Relaxed surfaces of NiIr (I41/amd)

Miller indices refer to the conventional cell with roughly a = 3.7 Å, c = 7.3 Å. A slab's termination, or an adsorbate's site, needn't be the most stable one. Unless it was free, the lattice is the bulk crystal's, which may come from another functional.

A (112) slab (16 Ir and 16 Ni atoms), relaxed in RPBE:
32
Lattice="6.9635 0 0 0.8785 6.9081 0 0 0 20.7731" pbc="T T F"
Ni 1.526 0.27 7.148
Ni 0.959 2.836 7.148
Ni 5.447 3.724 7.148
Ni 4.88 6.29 7.148
Ir 5.943 1.116 7.23
Ir 3.484 2.017 7.23
Ir 2.901 4.57 7.23
Ir 7.405 5.471 7.23
Ir 3.034 0.488 9.29
Ir 0.553 1.369 9.29
Ni 4.995 2.237 9.345
Ni 2.492 3.1 9.345
Ir 6.956 3.942 9.29
Ir 4.474 4.823 9.29
Ni 1.952 5.691 9.345
Ni 6.413 6.554 9.345
Ni 2.071 1.601 11.428
Ni 6.532 2.464 11.428
Ni 5.992 5.055 11.428
Ni 3.489 5.918 11.428
Ir 4.571 0.759 11.483
Ir 4.01 3.332 11.483
Ir 1.529 4.213 11.483
Ir 0.967 6.786 11.483
Ir 1.662 0.131 13.543
Ir 1.079 2.684 13.543
Ir 5.583 3.585 13.543
Ir 5 6.138 13.543
Ni 6.079 0.977 13.625
Ni 3.604 1.864 13.625
Ni 3.037 4.431 13.625
Ni 7.525 5.318 13.625

A (112) slab with H added as an adsorbate (1 H, 16 Ir and 16 Ni atoms), relaxed in RPBE with the first 16 atoms held:
33
Lattice="6.9635 0 0 0.8785 6.9081 0 0 0 20.7731" pbc="T T F"
Ni 1.526 0.27 5.898
Ni 0.959 2.836 5.898
Ni 5.447 3.724 5.898
Ni 4.88 6.29 5.898
Ir 5.943 1.116 5.98
Ir 3.484 2.017 5.98
Ir 2.901 4.57 5.98
Ir 7.405 5.471 5.98
Ir 3.034 0.488 8.04
Ir 0.553 1.369 8.04
Ir 6.956 3.942 8.04
Ir 4.474 4.823 8.04
Ni 4.995 2.237 8.095
Ni 2.492 3.1 8.095
Ni 1.952 5.691 8.095
Ni 6.413 6.554 8.095
Ir 4.563 0.752 10.226
Ni 2.073 1.6 10.181
Ni 6.524 2.46 10.186
Ir 4.011 3.328 10.233
Ir 1.522 4.209 10.227
Ni 5.989 5.047 10.174
Ni 3.483 5.91 10.176
Ir 0.958 6.788 10.23
Ir 1.656 0.124 12.289
Ir 1.09 2.68 12.284
Ir 5.578 3.588 12.34
Ir 4.988 6.116 12.285
Ni 6.078 0.96 12.386
Ni 3.573 1.837 12.392
Ni 3.013 4.44 12.365
Ni 7.508 5.312 12.361
H 5.045 2.284 13.349

A (112) slab with H added as an adsorbate (1 H, 16 Ir and 16 Ni atoms), relaxed in RPBE with the first 16 atoms held:
33
Lattice="6.9635 0 0 0.8785 6.9081 0 0 0 20.7731" pbc="T T F"
Ni 1.526 0.27 5.898
Ni 0.959 2.836 5.898
Ni 5.447 3.724 5.898
Ni 4.88 6.29 5.898
Ir 5.943 1.116 5.98
Ir 3.484 2.017 5.98
Ir 2.901 4.57 5.98
Ir 7.405 5.471 5.98
Ir 3.034 0.488 8.04
Ir 0.553 1.369 8.04
Ir 6.956 3.942 8.04
Ir 4.474 4.823 8.04
Ni 4.995 2.237 8.095
Ni 2.492 3.1 8.095
Ni 1.952 5.691 8.095
Ni 6.413 6.554 8.095
Ir 4.564 0.754 10.23
Ni 2.068 1.597 10.168
Ni 6.527 2.457 10.177
Ir 4.005 3.332 10.227
Ir 1.522 4.218 10.231
Ni 5.991 5.06 10.183
Ni 3.481 5.916 10.189
Ir 0.978 6.788 10.224
Ir 1.081 2.687 12.282
Ir 5.577 3.581 12.287
Ir 5.006 6.138 12.284
Ir 1.659 0.145 12.382
Ni 6.069 0.988 12.361
Ni 3.597 1.861 12.365
Ni 3.041 4.417 12.362
Ni 7.506 5.299 12.365
H 2.239 6.763 13.926

A (112) slab with H added as an adsorbate (1 H, 16 Ir and 16 Ni atoms), relaxed in RPBE with the first 16 atoms held:
33
Lattice="6.9635 0 0 0.8785 6.9081 0 0 0 20.7731" pbc="T T F"
Ni 1.526 0.27 5.898
Ni 0.959 2.836 5.898
Ni 5.447 3.724 5.898
Ni 4.88 6.29 5.898
Ir 5.943 1.116 5.98
Ir 3.484 2.017 5.98
Ir 2.901 4.57 5.98
Ir 7.405 5.471 5.98
Ir 3.034 0.488 8.04
Ir 0.553 1.369 8.04
Ir 6.956 3.942 8.04
Ir 4.474 4.823 8.04
Ni 4.995 2.237 8.095
Ni 2.492 3.1 8.095
Ni 1.952 5.691 8.095
Ni 6.413 6.554 8.095
Ir 4.572 0.765 10.224
Ni 2.07 1.613 10.183
Ni 6.538 2.465 10.19
Ir 4.012 3.34 10.226
Ir 1.529 4.211 10.233
Ni 5.996 5.055 10.181
Ni 3.489 5.922 10.175
Ir 0.968 6.782 10.234
Ir 1.663 0.137 12.29
Ir 1.1 2.667 12.332
Ir 5.554 3.595 12.305
Ir 4.992 6.163 12.288
Ni 6.07 0.979 12.367
Ni 3.601 1.869 12.364
Ni 3.057 4.448 12.361
Ni 7.526 5.338 12.39
H 7.174 3.807 13.376
